Relaxed crystal structures

AgMo6S8 (R-3), relaxed in r2SCAN+rVV10:
{"group": "R-3", "cell": {"a": 9.293, "c": 10.813}, "sites": [["Ag", "3a", 0, 0, 0], ["Mo", "18f", 0.0146, 0.1744, 0.3927], ["S", "6c", 0, 0, 0.2221], ["S", "18f", 0.0162, 0.3813, 0.251]]}

AgTi3S6 (R-3), relaxed in r2SCAN+rVV10:
{"group": "R-3", "cell": {"a": 5.929, "c": 18.86}, "sites": [["Ag", "3a", 0, 0, 0], ["Ti", "3b", 0, 0, 0.5], ["Ti", "6c", 0, 0, 0.1675], ["S", "18f", 0.3387, 0, 0.0911]]}

MoIn4S2 (P3m1), relaxed in r2SCAN+rVV10:
{"group": "P3m1", "cell": {"a": 3.226, "c": 17.531}, "sites": [["Mo", "1b", "1/3", "2/3", 0], ["S", "1a", 0, 0, 0.0876], ["S", "1a", 0, 0, 0.9123], ["In", "1a", 0, 0, 0.2641], ["In", "1b", "1/3", "2/3", 0.4241], ["In", "1c", "2/3", "1/3", 0.5771], ["In", "1a", 0, 0, 0.737]]}

MoCd4S2 (P3m1), relaxed in r2SCAN+rVV10:
{"group": "P3m1", "cell": {"a": 3.114, "c": 16.744}, "sites": [["Mo", "1b", "1/3", "2/3", 0], ["S", "1a", 0, 0, 0.0948], ["S", "1a", 0, 0, 0.9053], ["Cd", "1a", 0, 0, 0.2662], ["Cd", "1b", "1/3", "2/3", 0.4219], ["Cd", "1c", "2/3", "1/3", 0.5772], ["Cd", "1a", 0, 0, 0.7332]]}

MoIn10S2 (P3m1), relaxed in r2SCAN+rVV10:
{"group": "P3m1", "cell": {"a": 3.242, "c": 34.221}, "sites": [["Mo", "1b", "1/3", "2/3", 0], ["S", "1a", 0, 0, 0.0448], ["S", "1a", 0, 0, 0.9552], ["In", "1a", 0, 0, 0.1353], ["In", "1b", "1/3", "2/3", 0.2172], ["In", "1c", "2/3", "1/3", 0.297], ["In", "1a", 0, 0, 0.378], ["In", "1b", "1/3", "2/3", 0.4599], ["In", "1c", "2/3", "1/3", 0.5405], ["In", "1a", 0, 0, 0.6224], ["In", "1b", "1/3", "2/3", 0.7036], ["In", "1c", "2/3", "1/3", 0.7833], ["In", "1a", 0, 0, 0.8651]]}

Mo2In9S4 (P-3m1), relaxed in r2SCAN+rVV10:
{"group": "P-3m1", "cell": {"a": 3.209, "c": 38.153}, "sites": [["S", "2d", "1/3", "2/3", 0.0404], ["Mo", "2d", "2/3", "1/3", 0.0809], ["S", "2d", "1/3", "2/3", 0.1214], ["In", "2d", "1/3", "2/3", 0.2036], ["In", "2c", 0, 0, 0.2777], ["In", "2d", "2/3", "1/3", 0.351], ["In", "2d", "1/3", "2/3", 0.4259], ["In", "1b", 0, 0, 0.5]]}

Mo2Sn9S4 (P-3m1), relaxed in r2SCAN+rVV10:
{"group": "P-3m1", "cell": {"a": 3.251, "c": 38.383}, "sites": [["S", "2d", "1/3", "2/3", 0.0402], ["Mo", "2d", "2/3", "1/3", 0.0801], ["S", "2d", "1/3", "2/3", 0.12], ["Sn", "2d", "1/3", "2/3", 0.2056], ["Sn", "2c", 0, 0, 0.2765], ["Sn", "2d", "2/3", "1/3", 0.3532], ["Sn", "2d", "1/3", "2/3", 0.4262], ["Sn", "1b", 0, 0, 0.5]]}

Mo2Pb9S4 (P-3m1), relaxed in r2SCAN+rVV10:
{"group": "P-3m1", "cell": {"a": 3.347, "c": 39.001}, "sites": [["S", "2d", "1/3", "2/3", 0.0394], ["Mo", "2d", "2/3", "1/3", 0.0777], ["S", "2d", "1/3", "2/3", 0.1159], ["Pb", "2d", "1/3", "2/3", 0.1975], ["Pb", "2c", 0, 0, 0.2719], ["Pb", "2d", "2/3", "1/3", 0.3477], ["Pb", "2d", "1/3", "2/3", 0.4236], ["Pb", "1b", 0, 0, 0.5]]}

MoPb12S2 (R3m), relaxed in r2SCAN+rVV10:
{"group": "R3m", "cell": {"a": 3.425, "c": 123.082}, "sites": [["Mo", "3a", 0, 0, 0.3333], ["S", "3a", 0, 0, 0.0118], ["S", "3a", 0, 0, 0.9881], ["Pb", "3a", 0, 0, 0.0373], ["Pb", "3a", 0, 0, 0.3939], ["Pb", "3a", 0, 0, 0.7506], ["Pb", "3a", 0, 0, 0.1077], ["Pb", "3a", 0, 0, 0.4644], ["Pb", "3a", 0, 0, 0.8216], ["Pb", "3a", 0, 0, 0.1783], ["Pb", "3a", 0, 0, 0.5355], ["Pb", "3a", 0, 0, 0.8922], ["Pb", "3a", 0, 0, 0.2493], ["Pb", "3a", 0, 0, 0.6061], ["Pb", "3a", 0, 0, 0.9627]]}

MoPb12S2 (P-3m1), relaxed in r2SCAN+rVV10:
{"group": "P-3m1", "cell": {"a": 3.485, "c": 40.378}, "sites": [["Mo", "1a", 0, 0, 0], ["S", "2d", "1/3", "2/3", 0.0355], ["Pb", "2d", "1/3", "2/3", 0.1057], ["Pb", "2c", 0, 0, 0.1799], ["Pb", "2d", "2/3", "1/3", 0.2494], ["Pb", "2d", "1/3", "2/3", 0.3217], ["Pb", "2c", 0, 0, 0.3925], ["Pb", "2d", "2/3", "1/3", 0.4647]]}
